Relaxed point defects in Ca3Pt2 (R-3)

Each is one defect in a periodic cell, named by the atoms that it adds and removes. Nearby atoms may have rearranged, and its site needn't be the most stable one. Unless it was free, the lattice is the bulk crystal's, which may come from another functional.

One interstitial H atom (Ca9HPt6), relaxed in r2SCAN with the lattice free:
16
Lattice="4.3918 2.5356 -11.0528 -4.3918 2.5356 -11.0528 0 0 16.5792" pbc="T T T"
Ca 1.146 3.228 -12.23
Pt 1.899 3.007 -9.325
Pt -1.645 3.158 -7.06
Ca 1.029 1.937 -6.703
Ca -2.213 2.616 -4.155
Pt 0.843 2.7 -3.799
Pt -0.851 2.397 -1.533
Ca 2.205 2.481 -1.177
Ca -0.004 0.013 0.097
Ca -1.036 3.16 1.371
Pt 1.637 1.939 1.728
Ca -0.004 0.013 3.443
Pt -1.907 2.09 3.993
Ca -1.154 1.869 6.898
H -0.004 0.013 8.387
Ca -0.004 0.013 13.33
